Relaxed structures from a DFT study of randomly placed Al atoms on Ir sites in Ir (Fm-3m); 5.8 per 100 lattice sites

They can include metastable forms, forms that only their symmetry keeps from distorting, and reference structures, such as a clean host or a free molecule. Many lattices were held, and may come from another functional. Learned potentials proposed many of the starting structures, and made any amorphous part.

A periodic cell (12 Al and 196 Ir atoms), relaxed in PBEsol with the lattice free:
208
Lattice="3.8347 -9.5767 9.5841 3.8257 -7.66 -11.4958 13.4123 5.7479 0.0055" pbc="T T T"
Ir 5.728 -7.663 -9.589
Ir 7.651 -5.739 -9.573
Ir 11.49 -5.733 -9.571
Ir 13.402 -3.831 -9.573
Ir 17.226 -3.831 -9.572
Ir 15.318 -1.912 -9.573
Ir 9.481 -3.732 -9.489
Ir 5.754 -9.57 -7.653
Ir 9.574 -9.579 -7.68
Ir 11.485 -7.683 -7.665
Ir 13.401 -5.761 -7.651
Ir 17.235 -5.755 -7.66
Ir 5.758 -5.745 -7.672
Ir 9.586 -5.74 -7.661
Ir 11.487 -3.848 -7.668
Ir 15.318 -3.836 -7.68
Ir 13.388 -1.905 -7.657
Ir 15.323 0.005 -7.65
Ir 3.825 -7.668 -7.643
Ir 7.668 -7.637 -7.643
Al 7.629 -3.881 -7.627
Ir 11.507 -9.601 -5.755
Ir 5.745 -7.681 -5.752
Ir 13.4 -7.673 -5.754
Ir 9.564 -3.838 -5.752
Ir 7.681 -1.925 -5.758
Ir 5.748 -11.499 -5.746
Ir 9.582 -11.484 -5.743
Ir 7.671 -9.579 -5.75
Al 9.594 -7.678 -5.746
Ir 17.257 -7.638 -5.748
Ir 3.832 -5.751 -5.744
Ir 7.651 -5.768 -5.734
Ir 11.482 -5.752 -5.742
Ir 15.325 -5.737 -5.727
Ir 1.924 -3.838 -5.727
Ir 5.736 -3.828 -5.738
Ir 13.413 -3.831 -5.748
Ir 17.25 -3.833 -5.744
Ir 11.507 -1.925 -5.747
Ir 15.317 -1.925 -5.739
Ir 13.417 0.007 -5.735
Ir 11.472 -7.655 -3.853
Ir 9.591 -13.412 -3.833
Ir 7.645 -11.466 -3.835
Ir 11.498 -11.486 -3.815
Ir 15.332 -11.496 -3.827
Al 5.725 -9.562 -3.829
Ir 9.569 -9.568 -3.847
Ir 13.415 -9.564 -3.815
Ir 17.243 -9.567 -3.821
Ir 3.825 -7.654 -3.825
Ir 7.652 -7.665 -3.822
Ir 15.316 -7.674 -3.816
Ir 19.165 -7.657 -3.823
Ir 5.743 -5.751 -3.841
Ir 13.415 -5.753 -3.824
Ir 9.578 -5.737 -3.832
Ir 17.247 -5.74 -3.819
Ir 3.815 -3.844 -3.825
Ir 7.655 -3.83 -3.842
Ir 11.488 -3.841 -3.825
Ir 15.338 -3.827 -3.832
Ir 5.749 -1.903 -3.815
Ir 9.574 -1.919 -3.841
Ir 13.429 -1.902 -3.816
Ir 7.654 -0.004 -3.823
Ir 11.491 0.004 -3.837
Al 15.339 -0.014 -3.807
Ir 13.422 1.912 -3.82
Ir 9.563 -15.314 -1.905
Ir 7.656 -13.402 -1.918
Ir 11.492 -13.412 -1.906
Ir 15.319 -13.412 -1.901
Ir 5.753 -11.49 -1.92
Ir 9.562 -11.497 -1.905
Ir 13.423 -11.491 -1.914
Al 17.224 -11.491 -1.899
Ir 7.662 -9.564 -1.921
Ir 11.491 -9.569 -1.931
Ir 15.327 -9.567 -1.912
Ir 19.143 -9.579 -1.904
Ir 5.73 -7.66 -1.906
Ir 9.578 -7.655 -1.926
Ir 17.235 -7.667 -1.901
Ir 13.42 -7.641 -1.896
Ir 11.509 -5.777 -1.921
Ir 3.828 -5.749 -1.907
Ir 7.65 -5.739 -1.915
Ir 15.337 -5.737 -1.91
Ir 1.927 -3.811 -1.917
Ir 5.743 -3.83 -1.912
Ir 9.568 -3.822 -1.914
Ir 13.393 -3.832 -1.91
Ir 17.241 -3.829 -1.904
Ir 3.847 -1.913 -1.911
Al 7.671 -1.915 -1.911
Ir 11.496 -1.909 -1.922
Ir 15.321 -1.925 -1.908
Ir 5.743 0.018 -1.907
Ir 9.586 0.003 -1.915
Ir 13.396 0.005 -1.91
Ir 11.513 1.932 -1.906
Ir 13.4 3.823 -1.911
Al 11.478 -11.441 -0.056
Ir 7.649 -15.331 0.01
Ir 9.575 -13.4 0.01
Ir 7.679 -11.483 -0.003
Ir 15.331 -11.471 -0.008
Ir 5.758 -9.586 0.001
Ir 9.585 -9.566 0.007
Ir 13.424 -9.564 0.008
Ir 17.24 -9.569 0.016
Ir 3.83 -7.665 -0.008
Ir 7.65 -7.661 -0.014
Ir 11.506 -7.679 0.009
Al 15.319 -7.671 0.001
Ir 19.156 -7.665 0.016
Ir 13.418 -5.76 0.009
Ir 5.749 -5.736 0.025
Ir 9.589 -5.741 0
Ir 17.243 -5.746 0.003
Ir 3.815 -3.842 -0.008
Ir 7.666 -3.825 0.012
Ir 11.489 -3.831 -0.002
Ir 15.311 -3.835 0.028
Ir 1.912 -1.918 0.005
Ir 5.759 -1.914 -0.008
Ir 9.592 -1.926 -0.004
Ir 13.411 -1.912 -0.002
Ir 3.836 0.004 -0.002
Ir 7.661 -0.002 -0.007
Ir 11.495 0.003 0.018
Al 15.32 0.003 -0.013
Ir 5.737 1.918 0.025
Ir 9.581 1.924 0.005
Ir 13.433 1.901 0.002
Ir 11.479 3.853 0
Ir 13.411 5.748 0.004
Ir 7.673 -13.412 1.922
Ir 5.76 -11.486 1.918
Ir 9.608 -11.513 1.913
Al 13.487 -11.453 1.947
Ir 7.671 -9.567 1.923
Ir 11.517 -9.614 1.904
Ir 15.338 -9.557 1.924
Ir 5.752 -7.669 1.924
Ir 9.584 -7.66 1.918
Ir 13.415 -7.671 1.921
Ir 17.255 -7.644 1.934
Ir 7.664 -5.76 1.922
Ir 11.49 -5.754 1.936
Ir 3.829 -5.749 1.905
Ir 15.329 -5.745 1.918
Ir 1.922 -3.83 1.918
Ir 5.744 -3.844 1.903
Ir 9.578 -3.832 1.928
Ir 13.413 -3.833 1.917
Ir 17.249 -3.829 1.918
Ir 3.825 -1.908 1.93
Ir 7.663 -1.914 1.911
Ir 11.496 -1.914 1.939
Ir 15.325 -1.905 1.918
Ir 5.749 0.009 1.915
Ir 9.591 0.006 1.896
Ir 13.418 -0.002 1.913
Ir 11.5 1.927 1.916
Ir 7.675 -11.492 3.831
Ir 5.742 -9.581 3.842
Ir 9.593 -9.58 3.83
Ir 3.826 -7.666 3.82
Ir 11.492 -7.656 3.844
Ir 15.334 -7.656 3.829
Ir 7.67 -7.644 3.836
Ir 17.243 -5.754 3.834
Ir 5.749 -5.743 3.841
Ir 13.41 -5.745 3.839
Ir 3.848 -3.832 3.831
Al 7.635 -3.829 3.8
Ir 11.489 -3.826 3.837
Ir 9.563 -1.926 3.839
Ir 13.396 -1.909 3.836
Ir 11.488 0.011 3.846
Ir 15.337 -0.006 3.814
Ir 13.418 -9.554 3.856
Ir 9.563 -5.719 3.853
Ir 15.33 -3.825 3.856
Ir 5.764 -11.491 5.738
Ir 5.741 -7.662 5.746
Ir 9.586 -7.645 5.749
Ir 7.671 -5.722 5.74
Ir 15.321 -1.917 5.746
Ir 7.668 -9.558 5.758
Ir 13.424 -7.669 5.756
Ir 3.832 -5.75 5.75
Ir 11.495 -5.748 5.757
Ir 15.323 -5.727 5.759
Al 9.618 -3.817 5.802
Ir 13.397 -3.833 5.767
Ir 17.258 -3.826 5.752
Ir 11.499 -1.909 5.758
Ir 5.742 -9.586 7.665
Ir 3.833 -7.658 7.668
Ir 11.503 -7.674 7.672
Ir 7.648 -7.65 7.668
Ir 9.586 -5.76 7.681
Ir 13.406 -5.752 7.675
Ir 15.319 -3.82 7.681

A periodic cell (12 Al and 196 Ir atoms), relaxed in PBEsol with the lattice free:
208
Lattice="3.8337 -7.6625 -11.4962 -11.5049 3.8302 -7.6649 7.6692 11.492 -3.8304" pbc="T T T"
Ir -0.007 7.659 -22.978
Ir -1.929 3.83 -21.07
Ir -0.014 5.724 -21.06
Ir -5.764 -1.903 -19.18
Ir -3.821 0.012 -19.171
Ir -1.938 1.939 -19.152
Al -3.887 3.827 -19.192
Ir -0.005 3.837 -19.153
Ir 1.909 5.758 -19.179
Ir -1.929 5.727 -19.146
Ir 0.003 7.67 -19.148
Ir -5.773 0.009 -17.264
Ir -3.831 1.93 -17.265
Ir -3.829 5.729 -17.257
Ir -5.748 -3.834 -17.248
Ir -7.659 -1.91 -17.247
Ir -3.824 -1.9 -17.247
Ir -1.903 0.014 -17.236
Ir 0.003 1.913 -17.241
Ir 3.824 1.926 -17.246
Al -1.883 3.826 -17.215
Ir 1.914 3.833 -17.246
Ir 5.754 3.826 -17.234
Ir 3.837 5.731 -17.242
Ir -0.007 5.756 -17.246
Ir -1.914 7.652 -17.243
Ir 1.933 7.659 -17.241
Al -0.002 9.596 -17.232
Ir -3.829 -3.837 -15.331
Al 0.001 -3.825 -15.325
Ir -5.759 -1.929 -15.331
Ir -1.924 -1.92 -15.332
Ir 1.908 -1.932 -15.32
Ir -7.67 -0.005 -15.322
Ir -3.85 0.001 -15.338
Ir -0.012 -0.005 -15.337
Ir 3.838 0.005 -15.324
Ir -5.744 1.906 -15.334
Ir -1.918 1.91 -15.319
Ir 1.914 1.914 -15.321
Al 5.712 1.908 -15.294
Ir -3.829 3.829 -15.337
Ir 0.005 3.834 -15.323
Ir 3.831 3.839 -15.327
Ir 7.654 3.797 -15.349
Ir -1.911 5.746 -15.328
Ir 5.765 5.739 -15.322
Ir 1.901 5.754 -15.325
Ir -3.838 7.653 -15.327
Ir 0.004 7.664 -15.33
Ir 3.826 7.66 -15.319
Ir -1.92 9.577 -15.332
Ir 1.914 9.578 -15.333
Ir 0.009 -5.762 -13.412
Ir -1.919 -3.842 -13.418
Ir 1.918 -3.84 -13.412
Ir -3.858 -1.91 -13.42
Ir -0.003 -1.927 -13.412
Ir 3.827 -1.913 -13.406
Ir -5.747 -0.004 -13.407
Ir -1.91 -0.023 -13.403
Ir 1.913 -0.003 -13.408
Ir 5.737 -0.029 -13.414
Ir -7.681 1.905 -13.4
Ir -3.826 1.914 -13.42
Ir 0.013 1.909 -13.413
Ir 3.828 1.91 -13.401
Ir 7.664 1.93 -13.427
Ir -5.767 3.831 -13.405
Ir -1.939 3.83 -13.43
Ir 1.926 3.825 -13.404
Ir 5.744 3.813 -13.412
Ir 9.587 3.837 -13.417
Ir -3.831 5.742 -13.412
Ir -0.004 5.743 -13.407
Ir 3.831 5.74 -13.41
Ir 7.649 5.744 -13.411
Ir -5.733 7.675 -13.419
Ir -1.925 7.675 -13.409
Ir 1.921 7.665 -13.418
Ir 5.738 7.664 -13.411
Ir -3.852 9.556 -13.41
Ir 0.004 9.584 -13.423
Ir 3.845 9.575 -13.393
Ir -1.934 11.487 -13.405
Ir 1.927 -5.741 -11.484
Ir -0.006 -3.838 -11.504
Ir 3.838 -3.84 -11.507
Ir -1.921 -1.916 -11.505
Ir 1.93 -1.914 -11.502
Ir 5.747 -1.939 -11.488
Ir -7.674 0.009 -11.492
Ir -3.832 -0.006 -11.492
Ir -0.002 0.006 -11.482
Al 3.845 0 -11.483
Ir -9.602 1.92 -11.507
Ir -5.755 1.908 -11.489
Ir -1.921 1.918 -11.499
Ir 1.913 1.915 -11.483
Ir 5.75 1.922 -11.515
Ir -7.66 3.838 -11.511
Ir -3.841 3.831 -11.499
Ir -0.014 3.841 -11.508
Ir 3.819 3.83 -11.49
Ir 7.681 3.812 -11.504
Ir -5.754 5.749 -11.489
Ir -1.908 5.742 -11.495
Ir 1.922 5.731 -11.487
Ir 5.758 5.739 -11.493
Ir 9.572 5.73 -11.489
Ir -3.84 7.664 -11.49
Ir 0.003 7.662 -11.504
Ir 3.831 7.657 -11.487
Ir 7.68 7.664 -11.511
Ir -5.747 9.582 -11.501
Ir -1.907 9.577 -11.505
Ir 1.914 9.575 -11.496
Ir -3.833 11.499 -11.487
Ir -0.001 11.499 -11.501
Ir -1.915 13.412 -11.498
Ir 1.914 -3.833 -9.579
Ir 0.009 -1.92 -9.585
Ir 3.837 -1.894 -9.587
Ir -5.76 0.005 -9.583
Ir -1.923 0.003 -9.586
Ir 1.917 0.001 -9.567
Ir 5.781 0.01 -9.565
Al -7.692 1.915 -9.603
Ir -3.85 1.918 -9.579
Ir 0.008 1.914 -9.588
Ir 3.842 1.897 -9.59
Ir -9.586 3.825 -9.592
Ir -5.744 3.818 -9.564
Ir -1.923 3.83 -9.572
Ir 1.909 3.842 -9.56
Ir 5.749 3.821 -9.579
Ir -7.674 5.73 -9.581
Ir -3.834 5.749 -9.576
Ir 3.848 5.736 -9.57
Ir 7.684 5.743 -9.579
Ir -0.011 5.752 -9.588
Ir 5.75 7.642 -9.585
Ir -5.756 7.658 -9.593
Ir -1.927 7.654 -9.582
Ir 1.918 7.653 -9.573
Ir -3.831 9.573 -9.557
Ir -0.002 9.56 -9.578
Ir 3.835 9.59 -9.576
Ir -1.909 11.487 -9.595
Ir 1.911 11.493 -9.58
Ir 0.004 13.407 -9.59
Ir -1.918 -1.918 -7.666
Ir 1.908 -1.911 -7.652
Ir -3.835 -0.014 -7.663
Ir -0.005 0.007 -7.654
Ir 3.828 -0.01 -7.671
Ir -5.751 1.91 -7.664
Ir -1.921 1.915 -7.668
Ir 1.914 1.915 -7.653
Ir 5.745 1.913 -7.674
Ir -7.679 3.832 -7.688
Ir -3.836 3.826 -7.651
Ir 0.005 3.827 -7.67
Ir -1.923 5.754 -7.661
Ir 1.92 5.751 -7.653
Ir 5.748 5.756 -7.657
Ir -3.831 7.67 -7.667
Ir 0.005 7.659 -7.66
Ir 3.837 7.657 -7.673
Ir 7.665 7.67 -7.664
Ir -1.927 9.585 -7.677
Ir 5.755 9.569 -7.67
Ir -0.004 11.482 -7.665
Ir 3.84 11.496 -7.67
Ir 3.835 3.841 -7.642
Ir -5.769 5.754 -7.649
Ir 1.922 9.567 -7.645
Ir -0.007 -1.92 -5.771
Ir -1.89 0.003 -5.757
Ir -3.834 1.928 -5.752
Al 3.882 9.569 -5.78
Ir 7.68 9.597 -5.758
Ir 1.92 -3.829 -5.75
Al 1.936 0.018 -5.731
Ir -0.006 1.911 -5.724
Ir 3.844 1.939 -5.748
Ir -5.75 3.832 -5.74
Ir -1.921 3.839 -5.748
Ir 1.908 3.826 -5.732
Ir -3.833 5.738 -5.749
Ir -0.006 5.751 -5.741
Al 3.832 5.764 -5.748
Ir -1.899 7.653 -5.735
Ir 1.92 7.69 -5.737
Ir 5.766 7.664 -5.741
Ir 5.752 11.5 -5.745
Ir 0.004 -0.005 -3.85
Ir -5.741 1.915 -3.844
Ir -1.937 1.908 -3.849
Ir 1.912 1.938 -3.823
Ir -0.008 3.812 -3.802
Ir 3.849 3.836 -3.837
Ir 1.923 5.771 -3.838
Ir 3.827 7.67 -3.816
Ir 5.753 9.575 -3.82
Al -0.03 1.853 -1.916
Al 1.947 3.849 -1.936
Ir 3.826 5.746 -1.928

A periodic cell (12 Al and 196 Ir atoms), relaxed in PBEsol with the lattice free:
208
Lattice="-0.005 11.4868 -7.6618 -0.0017 -7.6587 -11.4939 -15.3281 0.0036 -0.0047" pbc="T T T"
Ir -7.659 3.832 -19.15
Ir -3.83 3.829 -19.15
Ir -15.33 1.926 -17.252
Ir -11.502 1.91 -17.254
Ir -7.678 1.914 -17.253
Ir -3.828 1.918 -17.245
Ir -13.416 3.832 -17.229
Ir -9.592 3.825 -17.246
Ir -5.755 3.823 -17.228
Ir -1.923 3.825 -17.232
Ir -13.411 -1.904 -15.329
Ir -15.31 0.024 -15.329
Ir -11.493 0.006 -15.335
Ir -7.698 -0.015 -15.318
Ir -3.841 -0.005 -15.324
Al -13.41 1.903 -15.334
Ir -9.594 1.885 -15.313
Ir -5.749 1.912 -15.327
Ir -1.899 1.89 -15.321
Ir -11.52 3.806 -15.334
Ir -7.651 3.833 -15.336
Ir -3.84 3.818 -15.328
Ir -0.018 3.819 -15.325
Ir -13.42 5.742 -15.319
Al -5.752 5.745 -15.348
Ir -9.575 5.752 -15.332
Ir -1.937 5.754 -15.329
Ir -13.415 -3.823 -13.413
Ir -9.573 -3.809 -13.428
Ir -5.744 -3.826 -13.403
Ir -1.918 -3.832 -13.413
Ir -15.328 -1.911 -13.417
Ir -11.505 -1.921 -13.412
Al -7.634 -1.924 -13.383
Ir -3.845 -1.93 -13.426
Ir -13.41 0.01 -13.413
Ir -9.576 -0.02 -13.418
Ir -5.754 -0.004 -13.414
Ir -1.921 -0.003 -13.416
Ir -15.315 1.921 -13.413
Ir -11.501 1.916 -13.406
Ir -7.68 1.907 -13.413
Ir -3.83 1.918 -13.4
Ir -13.403 3.83 -13.404
Ir -9.589 3.827 -13.439
Ir -5.754 3.819 -13.397
Ir -1.924 3.828 -13.416
Ir -15.324 5.744 -13.425
Ir -11.5 5.734 -13.418
Ir -3.852 5.73 -13.416
Ir -7.67 5.755 -13.429
Ir -1.93 7.65 -13.419
Ir -13.416 7.661 -13.409
Ir -5.753 7.657 -13.41
Ir -11.504 -7.644 -11.495
Ir -13.421 -5.736 -11.506
Al -9.573 -5.729 -11.498
Ir -5.745 -5.745 -11.49
Ir -11.49 -3.831 -11.503
Ir -7.663 -3.831 -11.487
Ir -3.834 -3.825 -11.502
Ir -0.002 -3.827 -11.486
Ir -13.408 -1.895 -11.473
Ir -9.577 -1.918 -11.502
Ir -5.754 -1.89 -11.503
Ir -1.931 -1.911 -11.497
Ir -11.506 -0.006 -11.511
Ir -7.655 0.001 -11.487
Ir -3.836 -0.004 -11.488
Ir -0.004 -0.015 -11.503
Ir -13.404 1.929 -11.505
Ir -9.583 1.907 -11.498
Ir -5.762 1.924 -11.485
Ir -1.923 1.913 -11.486
Ir -15.325 3.833 -11.502
Al -11.482 3.832 -11.498
Al -7.718 3.831 -11.534
Ir -3.849 3.832 -11.492
Ir -13.413 5.741 -11.495
Ir -5.773 5.724 -11.494
Ir -1.915 5.743 -11.487
Ir -9.594 5.751 -11.504
Ir -11.506 7.664 -11.501
Ir -7.664 7.651 -11.516
Ir -3.836 7.651 -11.499
Ir -0.012 7.666 -11.497
Al -1.931 -5.716 -11.444
Ir -11.493 -5.741 -9.579
Ir -7.662 -5.75 -9.58
Ir -3.846 -5.738 -9.575
Ir -0.009 -5.745 -9.578
Ir -13.424 -3.826 -9.595
Ir -9.579 -3.827 -9.601
Ir -5.746 -3.817 -9.573
Ir -1.918 -3.823 -9.576
Ir -11.503 -1.912 -9.58
Ir -7.67 -1.917 -9.57
Ir -3.82 -1.913 -9.568
Ir -0.005 -1.911 -9.575
Ir -13.419 0.018 -9.577
Ir -9.588 0.012 -9.571
Ir -5.756 0.018 -9.577
Ir -1.902 -0.003 -9.573
Ir -15.329 1.917 -9.586
Ir -11.494 1.918 -9.585
Ir -3.828 1.9 -9.582
Ir -7.65 1.956 -9.615
Ir -13.419 3.831 -9.578
Ir -9.571 3.828 -9.554
Al -5.715 3.829 -9.553
Ir -1.928 3.829 -9.575
Ir -11.488 5.745 -9.597
Ir -7.656 5.733 -9.59
Ir -3.846 5.749 -9.569
Ir -0.012 5.748 -9.578
Ir -13.414 7.643 -9.588
Ir -5.764 7.643 -9.588
Ir -9.594 7.666 -9.586
Ir -1.911 7.669 -9.57
Ir -11.507 9.573 -9.574
Ir -7.674 9.574 -9.586
Ir -3.817 9.569 -9.57
Ir -0.015 9.568 -9.578
Ir -11.487 -3.829 -7.679
Ir -7.677 -3.826 -7.674
Ir -3.836 -3.837 -7.661
Ir -0.003 -3.831 -7.662
Ir -13.407 -1.922 -7.678
Ir -9.585 -1.904 -7.659
Ir -5.751 -1.935 -7.662
Ir -1.915 -1.9 -7.653
Ir -11.496 -0.004 -7.652
Ir -3.843 0 -7.66
Ir -0.003 -0.001 -7.655
Ir -13.413 1.915 -7.669
Ir -9.582 1.909 -7.672
Ir -5.748 1.915 -7.66
Ir -1.925 1.91 -7.653
Ir -11.499 3.837 -7.666
Ir -7.666 3.825 -7.68
Ir -3.834 3.826 -7.66
Ir -0.008 3.826 -7.664
Ir -13.425 5.739 -7.689
Ir -5.748 5.74 -7.66
Ir -9.581 5.753 -7.67
Ir -15.325 7.667 -7.66
Ir -11.505 7.673 -7.659
Ir -7.662 7.665 -7.664
Ir -3.841 7.67 -7.671
Ir -13.421 9.567 -7.666
Ir -9.578 9.599 -7.683
Ir -5.747 9.551 -7.673
Ir -1.926 9.592 -7.674
Ir -7.659 0.008 -7.641
Ir -1.929 5.745 -7.649
Ir -9.572 -3.816 -5.75
Ir -11.492 -1.911 -5.755
Al -7.666 -1.908 -5.756
Ir -13.406 -0.006 -5.761
Ir -13.406 3.833 -5.765
Ir -9.58 3.834 -5.751
Ir -5.769 3.827 -5.762
Ir -1.911 3.826 -5.752
Ir -11.502 5.758 -5.752
Ir -13.414 7.664 -5.756
Ir -9.588 7.659 -5.768
Ir -15.328 -1.911 -5.748
Ir -3.841 -1.914 -5.741
Ir -9.582 -0.003 -5.746
Ir -5.758 -0.018 -5.744
Ir -1.921 0.005 -5.737
Ir -15.326 1.913 -5.745
Ir -11.511 1.928 -5.739
Ir -7.661 1.906 -5.742
Ir -3.83 1.933 -5.729
Ir -15.325 5.748 -5.748
Ir -3.839 5.736 -5.748
Ir -7.666 5.756 -5.738
Ir -1.917 7.644 -5.739
Ir -5.753 7.665 -5.74
Al -9.629 5.744 -3.859
Ir -13.407 -1.912 -3.832
Ir -9.565 -1.91 -3.849
Ir -5.756 -1.913 -3.829
Ir -1.923 -1.925 -3.837
Ir -15.319 -0.004 -3.834
Ir -11.497 0.008 -3.827
Ir -7.669 0.001 -3.828
Ir -3.833 0.012 -3.823
Ir -13.433 1.913 -3.847
Ir -9.577 1.929 -3.821
Ir -5.73 1.928 -3.837
Ir -1.916 1.928 -3.823
Ir -11.49 3.839 -3.846
Al -3.834 3.833 -3.824
Ir -0.021 3.826 -3.831
Ir -7.666 3.851 -3.819
Ir -5.758 5.747 -3.841
Ir -1.931 5.741 -3.842
Ir -13.42 0.006 -1.916
Ir -9.583 0.016 -1.909
Ir -5.734 -0.001 -1.915
Al -1.916 -0.02 -1.95
Ir -11.509 1.921 -1.92
Ir -7.659 1.939 -1.896
Ir -3.819 1.886 -1.882
Ir -0.035 1.906 -1.896
Ir -0.011 0.012 -0.009
